Relaxed point defects in LaYO3 (Ibca)

Each is one defect in a periodic cell, named by the atoms that it adds and removes. Nearby atoms may have rearranged, and its site needn't be the most stable one. Unless it was free, the lattice is the bulk crystal's, which may come from another functional.

One O vacancy (La16O47Y16, charge +2), loosely relaxed in r2SCAN:
79
Lattice="-10.9721 0 0 0 -10.9907 0 0 0 11.0229" pbc="T T T"
La -2.698 -7.973 0.007
La -10.909 -5.573 0.025
La -2.743 -2.489 0.004
O -0.393 -7.827 1.091
O -3.97 -9.589 1.198
O -7.02 -6.886 1.188
O -1.551 -4.217 1.211
O -9.448 -1.249 1.195
O -6.573 -3.924 1.471
O -4.414 -1.56 1.465
O -7.039 -9.833 1.631
O -3.965 -6.639 1.673
O -9.546 -4.319 1.661
O -1.439 -1.147 1.654
Y -5.491 -8.233 2.442
Y -0.008 -2.746 2.468
Y -3.114 -10.987 2.763
Y -7.88 -5.472 2.759
Y -2.53 -5.335 2.848
Y -8.439 -0.162 2.833
Y -5.493 -2.742 3.063
Y -0.06 -8.173 3.177
O -1.454 -9.847 3.871
O -9.56 -6.586 3.882
O -4.097 -4.307 3.9
O -6.88 -1.171 3.909
O -9.453 -9.59 4.031
O -4.438 -9.428 4.035
O -6.574 -7.043 4.025
O -1.131 -3.874 4.06
O -9.847 -1.598 4.053
O -1.558 -6.853 4.161
O -7.036 -4.103 4.312
O -3.95 -1.371 4.315
La -2.772 -8.518 5.502
La -8.237 -7.96 5.477
La -5.524 -5.485 5.548
La -0.023 -5.454 5.532
La -10.965 -0.004 5.49
La -5.468 -10.985 5.556
La -2.771 -2.983 5.583
La -8.215 -2.492 5.575
O -7.071 -9.61 6.702
O -3.946 -6.868 6.712
O -9.468 -4.095 6.74
O -1.505 -1.364 6.726
O -1.059 -9.416 6.942
O -9.921 -7.06 6.945
O -4.433 -3.934 7.01
O -6.57 -1.54 7.022
O -6.942 -6.644 7.148
O -4.053 -9.824 7.164
O -1.443 -4.329 7.191
O -9.542 -1.116 7.183
Y -5.484 -8.216 7.956
Y -10.968 -2.745 7.988
Y -2.42 -10.975 8.239
Y -8.572 -5.489 8.259
Y -3.085 -5.494 8.285
Y -7.9 -0.002 8.278
Y -0.009 -8.231 8.563
Y -5.493 -2.745 8.593
O -1.418 -6.628 9.387
O -6.934 -4.351 9.38
O -4.036 -1.143 9.376
O -9.57 -9.844 9.47
O -6.587 -9.375 9.553
O -4.393 -7.069 9.557
O -9.925 -3.973 9.582
O -1.029 -1.508 9.6
O -1.591 -9.613 9.765
O -9.376 -6.89 9.767
O -3.952 -4.105 9.829
O -7.028 -1.372 9.832
La -5.48 -10.987 11.006
La -0.101 -10.971 10.999
La -8.187 -8.497 10.954
La -5.474 -5.491 11.02
La -8.249 -3.016 11.015

One O vacancy (La16O47Y16), relaxed in r2SCAN:
79
Lattice="-10.9721 0 0 0 -10.9907 0 0 0 11.0229" pbc="T T T"
La -8.218 -8.51 0.022
La -2.747 -7.945 0.001
La -10.962 -5.501 0.017
La -0.084 -0.002 0.084
O -3.94 -9.606 1.191
O -7.03 -6.885 1.202
O -1.538 -4.111 1.204
O -9.458 -1.389 1.217
O -9.899 -9.423 1.467
O -1.079 -7.058 1.48
O -6.565 -3.933 1.465
O -4.418 -1.559 1.467
O -6.92 -9.849 1.651
O -4.056 -6.635 1.658
O -9.535 -4.352 1.667
O -1.45 -1.157 1.678
Y -5.488 -8.248 2.447
Y -10.971 -2.75 2.46
Y -7.883 -5.498 2.758
Y -2.398 -5.494 2.756
Y -8.579 -0.001 2.755
Y -3.097 -0.001 2.758
Y 0.001 -8.24 3.069
Y -5.485 -2.755 3.052
O -1.43 -9.855 3.85
O -6.92 -1.147 3.834
O -9.535 -6.634 3.853
O -4.05 -4.36 3.854
O -4.414 -9.446 4.015
O -6.558 -7.068 4.037
O -1.082 -3.932 4.033
O -9.904 -1.552 4.045
O -9.426 -9.597 4.298
O -1.538 -6.879 4.306
O -7.021 -4.116 4.295
O -3.938 -1.397 4.298
La -2.758 -8.528 5.491
La -8.235 -7.963 5.53
La -10.965 -5.473 5.497
La -5.489 -5.501 5.507
La -2.734 -3.03 5.515
La -8.228 -2.472 5.492
La -5.472 -0.011 5.495
La -10.939 -10.965 5.551
O -6.988 -9.617 6.689
O -3.956 -6.891 6.715
O -9.424 -4.106 6.719
O -1.516 -1.376 6.728
O -1.119 -9.395 6.971
O -9.915 -7.011 6.975
O -4.405 -3.944 6.979
O -6.541 -1.576 6.966
O -4.052 -9.86 7.17
O -6.926 -6.643 7.17
O -1.432 -4.343 7.173
O -9.491 -1.177 7.152
Y -5.493 -8.257 7.959
Y -10.958 -2.738 7.975
Y -7.823 -0.062 8.208
Y -2.382 -10.98 8.272
Y -8.584 -5.503 8.269
Y -3.102 -5.489 8.255
Y -0.087 -8.15 8.495
Y -5.478 -2.76 8.573
O -1.461 -6.591 9.382
O -6.926 -4.367 9.364
O -4.04 -1.14 9.361
O -6.612 -9.45 9.536
O -4.424 -7.066 9.549
O -9.896 -3.951 9.553
O -1.077 -1.554 9.571
O -1.492 -9.579 9.806
O -9.453 -6.923 9.812
O -3.958 -4.106 9.81
O -6.983 -1.418 9.793
La -5.495 -5.492 11.015
La -8.239 -3.018 11.012
La -2.753 -2.47 11.019
La -5.487 0 11.011

One O vacancy (La16O47Y16, charge -2, atomic moments summing to 0.9 μB), loosely relaxed in r2SCAN:
79
Lattice="-10.9721 0 0 0 -10.9907 0 0 0 11.0229" pbc="T T T"
La -2.732 -7.948 0.009
La -10.945 -5.498 0.032
La -0.039 -0.017 0.027
O -3.939 -9.607 1.201
O -7.048 -6.89 1.191
O -1.534 -4.106 1.214
O -9.47 -1.412 1.287
O -9.897 -9.43 1.443
O -6.556 -3.924 1.448
O -1.07 -7.06 1.47
O -4.416 -1.555 1.466
O -6.918 -9.854 1.644
O -4.068 -6.628 1.65
O -9.529 -4.342 1.679
O -1.446 -1.168 1.681
Y -5.495 -8.25 2.45
Y -10.97 -2.744 2.488
Y -3.071 -10.974 2.77
Y -7.907 -5.511 2.761
Y -2.404 -5.486 2.753
Y -8.579 0 2.752
Y -5.488 -2.756 3.043
Y 0 -8.243 3.054
O -4.062 -4.356 3.85
O -6.913 -1.15 3.831
O -1.419 -9.841 3.856
O -9.551 -6.649 3.859
O -4.418 -9.437 4.018
O -6.566 -7.071 4.031
O -1.11 -3.938 4.046
O -9.901 -1.554 4.067
O -1.556 -6.889 4.227
O -9.416 -9.589 4.25
O -7.027 -4.121 4.274
O -3.928 -1.391 4.291
La -2.722 -8.48 5.542
La -5.514 -5.507 5.506
La -2.721 -3.009 5.526
La -8.246 -2.496 5.485
La -5.461 -0.004 5.501
La -10.883 -10.923 5.606
La -8.268 -7.994 5.583
La -0.083 -5.531 5.581
O -6.939 -9.621 6.682
O -4.061 -6.909 6.704
O -9.437 -4.101 6.733
O -1.506 -1.369 6.732
O -1.17 -9.474 6.978
O -9.838 -6.952 6.989
O -4.393 -3.96 6.96
O -6.541 -1.596 6.955
O -9.481 -1.218 7.112
O -4.058 -9.869 7.188
O -6.93 -6.636 7.187
O -1.441 -4.264 7.211
Y -5.504 -8.265 7.951
Y -10.936 -2.712 7.992
Y -3.054 -5.546 8.212
Y -7.868 -0.073 8.214
Y -2.385 -10.984 8.267
Y -8.582 -5.49 8.27
Y -0.163 -8.091 8.401
Y -5.457 -2.769 8.564
O -6.918 -4.355 9.356
O -4.033 -1.152 9.361
O -6.627 -9.455 9.535
O -4.421 -7.091 9.55
O -1.471 -6.544 9.498
O -9.894 -3.952 9.563
O -1.118 -1.55 9.573
O -1.504 -9.564 9.784
O -9.441 -6.893 9.818
O -3.945 -4.127 9.805
O -6.895 -1.446 9.79
La -5.48 -10.987 10.999
La -8.244 -8.516 11.005
La -5.505 -5.491 10.993
La -8.26 -2.952 10.982
La -2.747 -2.477 11.019

One O vacancy (La16O47Y16, charge -1, atomic moments summing to 0.4 μB), loosely relaxed in r2SCAN:
79
Lattice="-10.9721 0 0 0 -10.9907 0 0 0 11.0229" pbc="T T T"
La -2.732 -7.942 0.002
La -10.968 -5.499 0.019
La -2.756 -2.481 0
La -0.021 -0.02 0.03
O -3.932 -9.604 1.19
O -7.043 -6.904 1.196
O -1.544 -4.116 1.209
O -9.466 -1.413 1.288
O -9.898 -9.43 1.461
O -1.076 -7.057 1.483
O -6.564 -3.931 1.453
O -4.413 -1.558 1.469
O -6.916 -9.848 1.651
O -4.061 -6.63 1.655
O -9.538 -4.357 1.665
O -1.442 -1.172 1.664
Y -5.489 -8.246 2.452
Y -10.968 -2.74 2.479
Y -7.89 -5.508 2.75
Y -2.403 -5.496 2.756
Y -8.576 -0.001 2.759
Y -3.075 -0.004 2.754
Y -5.489 -2.759 3.043
Y -10.971 -8.247 3.065
O -6.913 -1.151 3.836
O -1.427 -9.845 3.851
O -9.538 -6.635 3.854
O -4.055 -4.361 3.851
O -4.414 -9.456 4.006
O -6.561 -7.082 4.045
O -1.094 -3.932 4.033
O -9.911 -1.542 4.072
O -9.42 -9.583 4.263
O -1.542 -6.875 4.305
O -7.02 -4.129 4.283
O -3.93 -1.402 4.289
La -2.769 -8.53 5.476
La -10.965 -5.463 5.489
La -5.494 -5.512 5.503
La -2.726 -3.02 5.516
La -8.231 -2.477 5.484
La -5.465 -0.017 5.503
La -10.892 -10.912 5.614
La -8.27 -7.999 5.596
O -6.936 -9.617 6.685
O -3.953 -6.886 6.718
O -9.425 -4.1 6.717
O -1.512 -1.364 6.734
O -1.178 -9.366 6.977
O -9.937 -6.946 6.985
O -4.401 -3.945 6.969
O -6.557 -1.574 6.97
O -9.498 -1.219 7.113
O -4.055 -9.863 7.177
O -6.929 -6.642 7.182
O -1.432 -4.337 7.171
Y -5.493 -8.261 7.951
Y -10.946 -2.72 7.992
Y -7.894 -0.049 8.235
Y -2.388 -10.979 8.271
Y -8.59 -5.49 8.269
Y -3.094 -5.484 8.256
Y -0.057 -8.174 8.474
Y -5.475 -2.751 8.568
O -1.455 -6.591 9.381
O -6.929 -4.36 9.36
O -4.031 -1.136 9.361
O -6.609 -9.448 9.533
O -4.419 -7.073 9.55
O -9.903 -3.969 9.552
O -1.114 -1.557 9.573
O -1.484 -9.578 9.797
O -9.445 -6.914 9.816
O -3.966 -4.115 9.81
O -6.906 -1.44 9.797
La -8.236 -8.54 11.021
La -5.511 -5.496 11.009
La -8.261 -2.959 10.983
La -5.484 -0.003 11.009

One O vacancy (La16O47Y16, charge +1, atomic moments summing to 0.4 μB), relaxed in r2SCAN:
79
Lattice="-10.9721 0 0 0 -10.9907 0 0 0 11.0229" pbc="T T T"
La -2.751 -7.947 0.005
La -10.962 -5.5 0.026
La -8.206 -8.499 0.061
La -0.095 -0.021 0.124
O -3.934 -9.61 1.18
O -7.04 -6.888 1.198
O -1.535 -4.112 1.2
O -9.445 -1.382 1.202
O -9.896 -9.426 1.462
O -1.081 -7.059 1.474
O -6.567 -3.942 1.472
O -4.418 -1.559 1.463
O -6.916 -9.843 1.656
O -4.055 -6.639 1.653
O -9.538 -4.357 1.663
O -1.442 -1.145 1.671
Y -5.477 -8.243 2.453
Y -10.968 -2.764 2.458
Y -3.104 -10.989 2.758
Y -7.88 -5.49 2.763
Y -2.403 -5.493 2.759
Y -8.57 -0.005 2.761
Y -0.004 -8.234 3.069
Y -5.485 -2.755 3.054
O -1.433 -9.857 3.845
O -9.535 -6.632 3.847
O -6.919 -1.144 3.847
O -4.056 -4.36 3.855
O -4.407 -9.439 4.016
O -6.559 -7.059 4.028
O -1.084 -3.928 4.029
O -9.898 -1.563 4.041
O -9.433 -9.603 4.297
O -1.536 -6.878 4.308
O -7.033 -4.105 4.306
O -3.941 -1.393 4.297
La -10.967 -10.979 5.513
La -2.753 -8.523 5.498
La -8.233 -7.955 5.505
La -10.964 -5.465 5.49
La -5.493 -5.498 5.506
La -2.741 -3.031 5.516
La -8.231 -2.464 5.496
La -5.463 -0.001 5.486
O -7.007 -9.619 6.686
O -3.965 -6.893 6.716
O -9.427 -4.091 6.727
O -1.523 -1.379 6.732
O -1.088 -9.405 6.972
O -9.919 -7.023 6.965
O -4.415 -3.941 6.98
O -6.544 -1.56 6.982
O -4.051 -9.854 7.178
O -6.937 -6.647 7.165
O -1.437 -4.346 7.171
O -9.512 -1.11 7.203
Y -5.503 -8.249 7.959
Y -10.967 -2.744 7.977
Y -3.116 -5.481 8.244
Y -7.766 -0.094 8.189
Y -2.374 -10.977 8.271
Y -8.588 -5.507 8.264
Y -0.121 -8.104 8.511
Y -5.471 -2.77 8.58
O -1.468 -6.589 9.355
O -6.928 -4.377 9.365
O -4.036 -1.135 9.366
O -6.67 -9.458 9.53
O -4.435 -7.079 9.555
O -9.898 -3.965 9.554
O -1.06 -1.542 9.577
O -1.435 -9.563 9.802
O -9.48 -6.976 9.79
O -3.962 -4.105 9.809
O -6.991 -1.423 9.803
La -5.49 -5.493 11.017
La -8.233 -3.038 11.017
La -2.755 -2.474 11.015
La -5.486 -0.002 11.014

One O vacancy (La16O47Y16, charge -4), loosely relaxed in r2SCAN:
79
Lattice="-10.9721 0 0 0 -10.9907 0 0 0 11.0229" pbc="T T T"
La -2.689 -7.993 0.045
La -10.942 -5.491 0.036
La -2.743 -2.488 0.002
La -0.081 -10.94 0.066
O -4.024 -9.591 1.195
O -7.047 -6.891 1.181
O -1.535 -4.114 1.214
O -9.476 -1.433 1.341
O -9.837 -9.436 1.442
O -6.544 -3.911 1.436
O -1.052 -7.019 1.475
O -4.413 -1.548 1.455
O -6.923 -9.862 1.645
O -4.068 -6.63 1.656
O -9.52 -4.344 1.682
O -1.448 -1.252 1.722
Y -5.51 -8.254 2.44
Y -10.966 -2.761 2.515
Y -3.02 -10.931 2.731
Y -2.404 -5.488 2.747
Y -7.923 -5.528 2.76
Y -8.572 -0.001 2.75
Y -0.026 -8.278 3.029
Y -5.477 -2.753 3.034
O -9.547 -6.686 3.838
O -4.075 -4.354 3.848
O -6.904 -1.161 3.823
O -1.406 -9.857 3.919
O -4.425 -9.423 4.004
O -6.573 -7.065 4.032
O -1.159 -3.944 4.05
O -9.894 -1.565 4.093
O -9.409 -9.603 4.247
O -1.558 -6.903 4.184
O -7.027 -4.124 4.262
O -3.91 -1.375 4.277
La -5.448 -10.986 5.479
La -5.524 -5.507 5.504
La -2.719 -2.995 5.528
La -8.254 -2.514 5.488
La -10.874 -10.917 5.622
La -2.694 -8.453 5.573
La -8.284 -7.996 5.59
La -0.106 -5.543 5.6
O -6.93 -9.629 6.668
O -4.117 -6.922 6.692
O -1.5 -1.366 6.735
O -9.433 -4.081 6.774
O -6.518 -1.609 6.935
O -1.174 -9.505 6.962
O -9.803 -6.928 6.981
O -4.388 -3.969 6.951
O -9.468 -1.223 7.111
O -4.067 -9.877 7.187
O -6.932 -6.63 7.193
O -1.436 -4.205 7.234
Y -5.502 -8.271 7.947
Y -10.933 -2.685 8.02
Y -3.006 -5.599 8.176
Y -7.872 -0.075 8.21
Y -2.388 -10.979 8.26
Y -8.579 -5.48 8.274
Y -0.213 -8.058 8.371
Y -5.447 -2.779 8.561
O -6.91 -4.353 9.356
O -4.045 -1.158 9.357
O -6.622 -9.465 9.524
O -4.421 -7.115 9.55
O -1.466 -6.525 9.551
O -9.893 -3.93 9.582
O -1.16 -1.533 9.585
O -1.52 -9.533 9.706
O -9.419 -6.857 9.829
O -3.942 -4.133 9.805
O -6.889 -1.456 9.774
La -8.255 -8.524 10.966
La -5.487 -5.5 10.979
La -8.278 -2.917 10.987
La -5.491 -0.001 10.995

One O vacancy (La16O47Y16, charge -3, atomic moments summing to 0.5 μB), loosely relaxed in r2SCAN:
79
Lattice="-10.9721 0 0 0 -10.9907 0 0 0 11.0229" pbc="T T T"
La -2.721 -7.958 0.008
La -10.932 -5.497 0.008
La -0.041 -0.015 0.031
O -3.94 -9.616 1.187
O -7.04 -6.905 1.195
O -1.544 -4.115 1.195
O -9.473 -1.414 1.289
O -9.896 -9.431 1.435
O -6.541 -3.922 1.43
O -1.056 -7.061 1.457
O -4.412 -1.557 1.452
O -6.915 -9.862 1.645
O -4.058 -6.646 1.66
O -9.532 -4.351 1.671
O -1.445 -1.179 1.676
Y -5.5 -8.247 2.461
Y -10.963 -2.75 2.49
Y -3.065 -10.974 2.76
Y -7.907 -5.524 2.757
Y -2.417 -5.483 2.75
Y -8.57 -0.022 2.763
Y 0 -8.247 3.048
Y -5.489 -2.762 3.032
O -1.415 -9.846 3.849
O -4.064 -4.334 3.843
O -6.901 -1.149 3.832
O -9.559 -6.654 3.854
O -4.405 -9.43 4.006
O -6.587 -7.067 4.037
O -1.114 -3.951 4.03
O -9.896 -1.576 4.073
O -9.413 -9.598 4.242
O -1.563 -6.897 4.21
O -7.037 -4.106 4.189
O -3.918 -1.382 4.28
La -5.456 -10.987 5.489
La -2.729 -8.464 5.54
La -2.719 -3.012 5.511
La -10.864 -10.942 5.602
La -8.263 -8.002 5.585
La -0.098 -5.537 5.576
La -5.597 -5.44 5.589
La -8.185 -2.548 5.556
O -6.931 -9.618 6.672
O -4.07 -6.906 6.719
O -9.554 -4.079 6.711
O -1.502 -1.368 6.728
O -1.159 -9.47 6.965
O -9.826 -6.935 6.977
O -4.31 -3.956 6.964
O -6.516 -1.507 6.965
O -9.473 -1.22 7.139
O -4.043 -9.87 7.173
O -6.934 -6.723 7.222
O -1.448 -4.272 7.212
Y -5.495 -8.274 7.951
Y -10.95 -2.718 7.979
Y -3.046 -5.55 8.202
Y -8.536 -5.428 8.209
Y -7.858 -0.06 8.204
Y -2.388 -10.987 8.259
Y -0.146 -8.084 8.385
Y -5.525 -2.834 8.515
O -4.043 -1.156 9.347
O -6.626 -9.467 9.534
O -1.459 -6.553 9.488
O -6.924 -4.392 9.464
O -4.407 -7.114 9.563
O -9.885 -3.93 9.552
O -1.124 -1.545 9.575
O -1.495 -9.566 9.771
O -9.421 -6.88 9.805
O -3.953 -4.143 9.792
O -6.914 -1.463 9.777
La -8.241 -8.513 10.992
La -5.493 -5.504 11.005
La -8.249 -2.967 10.995
La -2.764 -2.486 10.995
La -5.482 -0.015 10.982
